Relaxed structures: Na on AlGaSb2(110)

The contact is strained to fit the semiconductor's face, in one or more orientations, and the learned potential PET-MAD chose the terminations. DFT then relaxed each cell, with the semiconductor's middle held.

A periodic cell with two interfaces (Al16Ga16Na28Sb38), relaxed in r2SCAN:
98
Lattice="4.3582 6.1521 0 -8.7165 6.1521 0 0.3408 -0.1438 34.971" pbc="T T T"
Ga -4.358 6.152 1.09
Ga 0 6.152 1.09
Ga 4.358 6.152 1.09
Sb -6.537 7.684 1.09
Sb -2.179 7.684 1.09
Sb 2.179 7.684 1.09
Al -2.179 3.076 3.269
Al 2.179 3.076 3.269
Sb -4.358 4.62 3.269
Sb 0 4.62 3.269
Al -2.179 9.228 3.269
Sb -4.358 10.772 3.269
Ga -4.358 6.152 5.448
Ga 0 6.152 5.448
Ga 4.358 6.152 5.448
Sb -6.537 7.684 5.448
Sb -2.179 7.684 5.448
Sb 2.179 7.684 5.448
Al 2.206 3.183 7.491
Sb -4.391 4.61 7.647
Sb -0.021 4.649 7.629
Al -2.197 3.068 7.661
Al -2.136 9.093 7.741
Sb -4.286 10.792 7.661
Ga -0.107 7.235 8.573
Sb -6.496 7.874 9.665
Ga 0.094 0.189 9.767
Ga -4.585 6.041 9.907
Sb -2.088 1.759 10.006
Sb -2.427 7.713 10.085
Na 1.694 4.901 10.434
Na -2.134 4.648 11.27
Na -4.657 8.759 11.898
Na 0.449 2.44 11.953
Al -5.56 4.788 11.982
Na -0.21 7.62 11.96
Sb -3.783 11.61 12.422
Na 2.415 7.253 13.216
Sb 0.223 4.985 13.528
Sb -4.243 3.666 14.065
Na -2.748 6.341 14.239
Na -2.799 9.684 14.66
Na -7.266 7.172 14.921
Na 2.854 4.603 15.088
Na -1.411 3.578 15.606
Na 0.457 7.145 15.716
Sb -4.674 8.099 16.454
Na -4.804 5.041 16.877
Sb -1.124 0.939 17.303
Na 1.317 2.626 17.626
Na -2.074 7.799 17.99
Na -3.942 10.671 18.174
Na 0.994 5.559 18.657
Na -2.366 3.426 19.019
Na -5.181 7.118 19.552
Sb -5.631 4.125 19.815
Na -0.078 1.142 20.453
Na -0.237 7.564 20.665
Na -3.078 8.751 21.876
Na -0.072 4.086 22.02
Na -3.17 4.835 22.02
Sb -6.194 8.328 22.389
Sb -2.352 1.842 22.688
Na 2.898 5.154 22.718
Na -6.177 5.326 22.762
Ga -0.75 6.878 23.359
Na 0.288 1.181 24.402
Na -4.031 7.402 24.597
Al 2.477 3.223 25.007
Al -1.957 3.043 25.095
Sb 0.204 4.734 25.116
Al -1.491 8.813 25.126
Sb -3.809 10.522 25.074
Sb -4.063 4.572 25.161
Sb -6.242 7.639 27.221
Sb -1.81 1.394 27.265
Ga -3.973 12.083 27.309
Ga -4.068 6.018 27.391
Ga 0.342 6.034 27.414
Sb -1.845 7.518 27.42
Al -1.838 2.932 29.523
Sb -4.017 4.477 29.523
Sb 0.341 4.477 29.523
Al -6.197 9.084 29.523
Al -1.838 9.084 29.523
Sb -4.017 10.629 29.523
Sb -1.838 1.388 31.702
Ga -8.376 6.008 31.702
Ga -4.017 6.008 31.702
Ga 0.341 6.008 31.702
Sb -6.196 7.54 31.702
Sb -1.838 7.54 31.702
Al -1.838 2.932 33.881
Sb -4.017 4.477 33.881
Sb 0.341 4.477 33.881
Al -6.197 9.084 33.881
Al -1.838 9.084 33.881
Sb -4.017 10.629 33.881

A periodic cell with two interfaces (Al9Ga12Na21Sb26), relaxed in r2SCAN:
68
Lattice="4.3582 6.1521 0 -4.3582 6.1521 0 -0.2542 -2.7146 36.9517" pbc="T T T"
Ga 0 0 1.09
Ga 0 6.152 1.09
Sb -2.179 7.684 1.09
Sb 2.179 7.684 1.09
Al -2.179 3.076 3.269
Al 2.179 3.076 3.269
Sb 0 4.62 3.269
Sb 0 10.772 3.269
Ga 0 0 5.448
Ga 0 6.152 5.448
Sb -2.179 7.684 5.448
Sb 2.179 7.684 5.448
Al -2.116 3.021 7.637
Sb -0.014 4.665 7.648
Sb 0.006 10.725 7.589
Al 2.115 3.059 7.655
Ga 0.038 0.625 9.091
Sb 2.131 7.726 9.92
Sb -2.069 7.836 9.95
Ga -0.009 5.928 10.091
Na -2.686 4.574 10.484
Na 2.349 4.582 11.425
Na 0.16 1.577 12.381
Na 0.352 7.994 12.513
Na -0.821 5.045 13.011
Sb -3.908 4.763 13.431
Sb 2.15 5.881 14.518
Sb 0.686 3.403 15.081
Na -2.287 2.898 15.525
Na 0.773 0.439 15.896
Na -0.896 9.627 16.237
Na -0.379 6.005 16.456
Na 0.339 3.398 18.404
Na 2.428 6.549 18.367
Na -3.174 4.681 19.143
Na -1.206 7.527 19.328
Sb 0.166 1.257 20.76
Na 1.469 7.406 21.649
Na -0.336 4.285 22.024
Na 3.593 4.461 22.174
Sb -1.639 7.395 22.382
Na -0.136 1.032 23.886
Ga -1.959 5.476 24.351
Sb 1.578 5.736 24.489
Na -2.888 2.699 24.708
Na 2.159 2.82 24.957
Na -0.206 -1.252 26.397
Na -0.284 4.739 26.638
Ga -2.349 6.578 26.862
Sb -0.215 1.912 27.108
Al 1.886 6.698 27.061
Sb -0.262 8.2 27.249
Sb -2.409 5.047 29.246
Sb 1.906 5.017 29.266
Ga -0.266 3.4 29.35
Ga -0.24 9.656 29.418
Sb -0.254 1.906 31.504
Al -2.433 6.514 31.504
Al 1.925 6.514 31.504
Sb -0.254 8.058 31.504
Ga -0.254 3.438 33.683
Sb -2.433 4.969 33.683
Sb 1.925 4.969 33.683
Ga -0.254 9.59 33.683
Sb -0.254 1.906 35.862
Al -2.433 6.514 35.862
Al 1.925 6.514 35.862
Sb -0.254 8.058 35.862
